Relaxed crystal structures

Ga36AsN35 (P3m1), relaxed in r2SCANh:
{"group": "P3m1", "cell": {"a": 9.594, "c": 10.414}, "sites": [["Ga", "1a", 0, 0, 0], ["Ga", "1a", 0, 0, 0.4704], ["Ga", "1b", "1/3", "2/3", 0.0038], ["Ga", "1b", "1/3", "2/3", 0.5053], ["Ga", "1c", "2/3", "1/3", 0.0046], ["Ga", "1c", "2/3", "1/3", 0.5041], ["Ga", "3d", 0.2221, 0.7779, 0.7534], ["Ga", "3d", 0.2226, 0.7774, 0.2554], ["Ga", "3d", 0.5557, 0.4443, 0.2552], ["Ga", "3d", 0.5557, 0.4443, 0.754], ["Ga", "3d", 0.8739, 0.1261, 0.7641], ["Ga", "3d", 0.8869, 0.1131, 0.2464], ["Ga", "6e", 0.0016, 0.3369, 0.006], ["Ga", "6e", 0.3333, 0.0011, 0.5031], ["As", "1a", 0, 0, 0.6878], ["N", "1a", 0, 0, 0.1899], ["N", "1b", "1/3", "2/3", 0.1927], ["N", "1b", "1/3", "2/3", 0.693], ["N", "1c", "2/3", "1/3", 0.1927], ["N", "1c", "2/3", "1/3", 0.6928], ["N", "3d", 0.2221, 0.7779, 0.4436], ["N", "3d", 0.2223, 0.7777, 0.942], ["N", "3d", 0.5557, 0.4443, 0.4425], ["N", "3d", 0.5558, 0.4442, 0.9424], ["N", "3d", 0.8858, 0.1142, 0.4323], ["N", "3d", 0.8858, 0.1142, 0.9497], ["N", "6e", 0.0018, 0.3366, 0.1923], ["N", "6e", 0.3392, 0.0002, 0.6918]]}

Ga36SbN35 (P3m1), relaxed in r2SCANh:
{"group": "P3m1", "cell": {"a": 9.622, "c": 10.445}, "sites": [["Ga", "1a", 0, 0, 0], ["Ga", "1a", 0, 0, 0.4562], ["Ga", "1b", "1/3", "2/3", 0.0044], ["Ga", "1b", "1/3", "2/3", 0.5064], ["Ga", "1c", "2/3", "1/3", 0.0055], ["Ga", "1c", "2/3", "1/3", 0.5046], ["Ga", "3d", 0.222, 0.778, 0.7538], ["Ga", "3d", 0.2228, 0.7772, 0.2565], ["Ga", "3d", 0.5557, 0.4443, 0.2562], ["Ga", "3d", 0.5557, 0.4443, 0.7544], ["Ga", "3d", 0.8689, 0.1311, 0.7689], ["Ga", "3d", 0.8857, 0.1143, 0.2439], ["Ga", "6e", 0.0024, 0.3384, 0.0073], ["Ga", "6e", 0.3333, 0.0015, 0.5033], ["Sb", "1a", 0, 0, 0.6843], ["N", "1a", 0, 0, 0.1906], ["N", "1b", "1/3", "2/3", 0.1935], ["N", "1b", "1/3", "2/3", 0.6938], ["N", "1c", "2/3", "1/3", 0.1934], ["N", "1c", "2/3", "1/3", 0.6935], ["N", "3d", 0.222, 0.778, 0.4446], ["N", "3d", 0.2224, 0.7776, 0.9424], ["N", "3d", 0.5558, 0.4442, 0.4432], ["N", "3d", 0.5559, 0.4441, 0.9428], ["N", "3d", 0.8844, 0.1156, 0.4288], ["N", "3d", 0.8847, 0.1153, 0.9535], ["N", "6e", 0.0026, 0.3381, 0.1927], ["N", "6e", 0.3412, 0.0003, 0.6923]]}

ScGa35N36 (P3m1), relaxed in r2SCANh:
{"group": "P3m1", "cell": {"a": 9.555, "c": 10.35}, "sites": [["Sc", "1a", 0, 0, 0], ["Ga", "1a", 0, 0, 0.4954], ["Ga", "1b", "1/3", "2/3", 0.4964], ["Ga", "1b", "1/3", "2/3", 0.9969], ["Ga", "1c", "2/3", "1/3", 0.4965], ["Ga", "1c", "2/3", "1/3", 0.9967], ["Ga", "3d", 0.1115, 0.8885, 0.744], ["Ga", "3d", 0.1129, 0.8871, 0.2485], ["Ga", "3d", 0.4445, 0.5555, 0.2464], ["Ga", "3d", 0.4443, 0.5557, 0.7465], ["Ga", "3d", 0.7777, 0.2223, 0.2465], ["Ga", "3d", 0.7777, 0.2223, 0.7467], ["Ga", "6e", 0.0007, 0.3359, 0.9965], ["Ga", "6e", 0.3342, 0.0004, 0.4966], ["N", "1a", 0, 0, 0.3051], ["N", "1a", 0, 0, 0.7999], ["N", "1b", "1/3", "2/3", 0.3078], ["N", "1b", "1/3", "2/3", 0.8083], ["N", "1c", "2/3", "1/3", 0.3079], ["N", "1c", "2/3", "1/3", 0.8082], ["N", "3d", 0.1114, 0.8886, 0.5558], ["N", "3d", 0.1176, 0.8824, 0.0617], ["N", "3d", 0.4443, 0.5557, 0.0581], ["N", "3d", 0.4443, 0.5557, 0.5582], ["N", "3d", 0.7779, 0.2221, 0.0577], ["N", "3d", 0.7777, 0.2223, 0.5583], ["N", "6e", 0.0001, 0.3333, 0.8077], ["N", "6e", 0.3347, 0.0007, 0.3087]]}

InGa35N36 (P3m1), relaxed in r2SCANh:
{"group": "P3m1", "cell": {"a": 9.557, "c": 10.366}, "sites": [["In", "1a", 0, 0, 0], ["Ga", "1a", 0, 0, 0.4991], ["Ga", "1b", "1/3", "2/3", 0.0003], ["Ga", "1b", "1/3", "2/3", 0.5001], ["Ga", "1c", "2/3", "1/3", 0.0006], ["Ga", "1c", "2/3", "1/3", 0.5001], ["Ga", "3d", 0.2223, 0.7777, 0.25], ["Ga", "3d", 0.2222, 0.7778, 0.7503], ["Ga", "3d", 0.5555, 0.4445, 0.25], ["Ga", "3d", 0.5557, 0.4443, 0.7502], ["Ga", "3d", 0.8873, 0.1127, 0.253], ["Ga", "3d", 0.8878, 0.1122, 0.746], ["Ga", "6e", 0.0006, 0.3346, 0.5], ["Ga", "6e", 0.3363, 0.0006, 0.0001], ["N", "1a", 0, 0, 0.3095], ["N", "1a", 0, 0, 0.7962], ["N", "1b", "1/3", "2/3", 0.3115], ["N", "1b", "1/3", "2/3", 0.8119], ["N", "1c", "2/3", "1/3", 0.3117], ["N", "1c", "2/3", "1/3", 0.812], ["N", "3d", 0.2221, 0.7779, 0.0613], ["N", "3d", 0.2224, 0.7776, 0.5621], ["N", "3d", 0.5558, 0.4442, 0.0619], ["N", "3d", 0.5557, 0.4443, 0.562], ["N", "3d", 0.8805, 0.1195, 0.0668], ["N", "3d", 0.8883, 0.1117, 0.5584], ["N", "6e", 0.0009, 0.335, 0.3125], ["N", "6e", 0.3332, 0.0002, 0.8114]]}

Ga35AlN36 (P3m1), relaxed in r2SCANh:
{"group": "P3m1", "cell": {"a": 9.521, "c": 10.326}, "sites": [["Ga", "1a", 0, 0, 0], ["Ga", "1a", 0, 0, 0.4999], ["Ga", "1b", "1/3", "2/3", 0.0001], ["Ga", "1b", "1/3", "2/3", 0.5], ["Ga", "1c", "2/3", "1/3", 0.0001], ["Ga", "3d", 0.1111, 0.8889, 0.25], ["Ga", "3d", 0.1111, 0.8889, 0.75], ["Ga", "3d", 0.4445, 0.5555, 0.25], ["Ga", "3d", 0.4445, 0.5555, 0.7501], ["Ga", "3d", 0.7773, 0.2227, 0.251], ["Ga", "3d", 0.7775, 0.2225, 0.7491], ["Ga", "6e", 0.3335, 0.0003, 0], ["Ga", "6e", 0.334, 0.0007, 0.5001], ["Al", "1c", "2/3", "1/3", 0.5005], ["N", "1a", 0, 0, 0.3114], ["N", "1a", 0, 0, 0.8115], ["N", "1b", "1/3", "2/3", 0.3115], ["N", "1b", "1/3", "2/3", 0.8116], ["N", "1c", "2/3", "1/3", 0.3166], ["N", "1c", "2/3", "1/3", 0.8118], ["N", "3d", 0.1112, 0.8888, 0.0614], ["N", "3d", 0.1112, 0.8888, 0.5614], ["N", "3d", 0.4445, 0.5555, 0.0614], ["N", "3d", 0.4444, 0.5556, 0.5616], ["N", "3d", 0.7752, 0.2248, 0.5599], ["N", "3d", 0.7776, 0.2224, 0.0622], ["N", "6e", 0, 0.3333, 0.3115], ["N", "6e", 0.3335, 0.0004, 0.8112]]}

Ga35BN36 (P3m1), relaxed in r2SCANh:
{"group": "P3m1", "cell": {"a": 9.477, "c": 10.282}, "sites": [["Ga", "1a", 0, 0, 0], ["Ga", "1a", 0, 0, 0.4995], ["Ga", "1b", "1/3", "2/3", 0.0001], ["Ga", "1b", "1/3", "2/3", 0.4998], ["Ga", "1c", "2/3", "1/3", 0.0024], ["Ga", "3d", 0.1112, 0.8888, 0.2502], ["Ga", "3d", 0.1111, 0.8889, 0.7498], ["Ga", "3d", 0.4445, 0.5555, 0.2496], ["Ga", "3d", 0.4446, 0.5554, 0.7505], ["Ga", "3d", 0.7747, 0.2253, 0.7449], ["Ga", "3d", 0.7758, 0.2242, 0.2576], ["Ga", "6e", 0.3345, 0.0021, 0.0003], ["Ga", "6e", 0.3396, 0.0048, 0.5001], ["B", "1c", "2/3", "1/3", 0.4992], ["N", "1a", 0, 0, 0.311], ["N", "1a", 0, 0, 0.8114], ["N", "1b", "1/3", "2/3", 0.311], ["N", "1b", "1/3", "2/3", 0.8118], ["N", "1c", "2/3", "1/3", 0.3383], ["N", "1c", "2/3", "1/3", 0.8155], ["N", "3d", 0.1114, 0.8886, 0.061], ["N", "3d", 0.1116, 0.8884, 0.5608], ["N", "3d", 0.4442, 0.5558, 0.5623], ["N", "3d", 0.4447, 0.5553, 0.0608], ["N", "3d", 0.7626, 0.2374, 0.5532], ["N", "3d", 0.7769, 0.2231, 0.0671], ["N", "6e", 0.0003, 0.3337, 0.3122], ["N", "6e", 0.3347, 0.0028, 0.8101]]}

Ga36PN35 (P3m1), relaxed in r2SCANh:
{"group": "P3m1", "cell": {"a": 9.583, "c": 10.402}, "sites": [["Ga", "1a", 0, 0, 0], ["Ga", "1a", 0, 0, 0.4758], ["Ga", "1b", "1/3", "2/3", 0.0033], ["Ga", "1b", "1/3", "2/3", 0.5046], ["Ga", "1c", "2/3", "1/3", 0.004], ["Ga", "1c", "2/3", "1/3", 0.5035], ["Ga", "3d", 0.2221, 0.7779, 0.753], ["Ga", "3d", 0.2226, 0.7774, 0.2546], ["Ga", "3d", 0.5557, 0.4443, 0.2544], ["Ga", "3d", 0.5557, 0.4443, 0.7535], ["Ga", "3d", 0.8763, 0.1237, 0.7619], ["Ga", "3d", 0.8873, 0.1127, 0.2471], ["Ga", "6e", 0.0013, 0.3364, 0.0052], ["Ga", "6e", 0.3333, 0.0009, 0.5026], ["P", "1a", 0, 0, 0.6886], ["N", "1a", 0, 0, 0.1895], ["N", "1b", "1/3", "2/3", 0.1921], ["N", "1b", "1/3", "2/3", 0.6924], ["N", "1c", "2/3", "1/3", 0.1921], ["N", "1c", "2/3", "1/3", 0.6922], ["N", "3d", 0.2221, 0.7779, 0.4429], ["N", "3d", 0.2223, 0.7777, 0.9415], ["N", "3d", 0.5557, 0.4443, 0.442], ["N", "3d", 0.5558, 0.4442, 0.9418], ["N", "3d", 0.8863, 0.1137, 0.4334], ["N", "3d", 0.8862, 0.1138, 0.948], ["N", "6e", 0.0015, 0.336, 0.1918], ["N", "6e", 0.3384, 0.0002, 0.6913]]}
